Relaxed structures: Sr2HfPtO6

In Sr2HfPtO6, a fraction x of the Sr atoms was replaced by Ba. Every composition used one cell of 10 atoms with 2 of these sites, and the atoms and the lattice relaxed.

Sr2HfPtO6 (C2/m), relaxed in MS0 (VASP):
{"group": "C2/m", "cell": {"a": 9.825, "b": 5.658, "c": 5.719, "beta": 125.48}, "sites": [["Hf", "2d", 0, 0.5, 0.5], ["O", "4i", 0.2478, 0, 0.3082], ["O", "8j", 0.0323, 0.2477, 0.7842], ["Pt", "2a", 0, 0, 0], ["Sr", "4i", 0.2488, 0.5, 0.2443]]}

Sr2HfPtO6 (C2/m), relaxed in r2SCAN+D3(BJ)-ATM (our DFT code):
{"group": "C2/m", "cell": {"a": 9.802, "b": 5.646, "c": 5.714, "beta": 125.48}, "sites": [["Hf", "2d", 0, 0.5, 0.5], ["O", "4i", 0.2469, 0, 0.31], ["O", "8j", 0.0337, 0.247, 0.7865], ["Pt", "2a", 0, 0, 0], ["Sr", "4i", 0.2485, 0.5, 0.2436]]}

BaSrHfPtO6 (Cm), relaxed in PBEsol (our DFT code):
{"group": "Cm", "cell": {"a": 9.887, "b": 5.704, "c": 5.726, "beta": 125.35}, "sites": [["Ba", "2a", 0.2504, 0, 0.7505], ["Hf", "2a", 0.5, 0, 0.5], ["O", "2a", 0.2469, 0, 0.2753], ["O", "2a", 0.2531, 0.5, 0.7114], ["O", "4b", 0.0183, 0.2509, 0.7755], ["O", "4b", 0.4819, 0.2568, 0.2327], ["Pt", "2a", 0.4999, 0.5, 0], ["Sr", "2a", 0.2493, 0.5, 0.2464]]}

BaSrHfPtO6 (Cm), relaxed in MS0 (VASP):
{"group": "Cm", "cell": {"a": 9.933, "b": 5.731, "c": 5.746, "beta": 125.33}, "sites": [["Ba", "2a", 0.2501, 0, 0.7501], ["Hf", "2a", 0.4999, 0, 0.4999], ["O", "2a", 0.2479, 0, 0.2708], ["O", "2a", 0.2521, 0.5, 0.7187], ["O", "4b", 0.0144, 0.2508, 0.7694], ["O", "4b", 0.4857, 0.255, 0.2367], ["Pt", "2a", 0.4999, 0.5, 0], ["Sr", "2a", 0.2498, 0.5, 0.2482]]}

BaSrHfPtO6 (Cm), relaxed in r2SCAN+D3(BJ)-ATM (our DFT code):
{"group": "Cm", "cell": {"a": 9.922, "b": 5.726, "c": 5.74, "beta": 125.33}, "sites": [["Ba", "2a", 0.2502, 0, 0.7502], ["Hf", "2a", 0.5, 0, 0.5], ["O", "2a", 0.2472, 0, 0.2695], ["O", "2a", 0.2528, 0.5, 0.7191], ["O", "4b", 0.0145, 0.2504, 0.7706], ["O", "4b", 0.4857, 0.2559, 0.236], ["Pt", "2a", 0.4999, 0.5, 0], ["Sr", "2a", 0.2496, 0.5, 0.248]]}

Ba2HfPtO6 (Fm-3m), relaxed in MS0 (VASP):
{"group": "Fm-3m", "cell": {"a": 8.175}, "sites": [["Ba", "8c", 0.25, 0.25, 0.25], ["Hf", "4b", 0, 0, 0.5], ["O", "24e", 0, 0, 0.2482], ["Pt", "4a", 0, 0, 0]]}

Ba2HfPtO6 (Fm-3m), relaxed in r2SCAN+D3(BJ)-ATM (our DFT code):
{"group": "Fm-3m", "cell": {"a": 8.171}, "sites": [["Ba", "8c", 0.25, 0.25, 0.25], ["Hf", "4b", 0, 0, 0.5], ["O", "24e", 0, 0, 0.2474], ["Pt", "4a", 0, 0, 0]]}
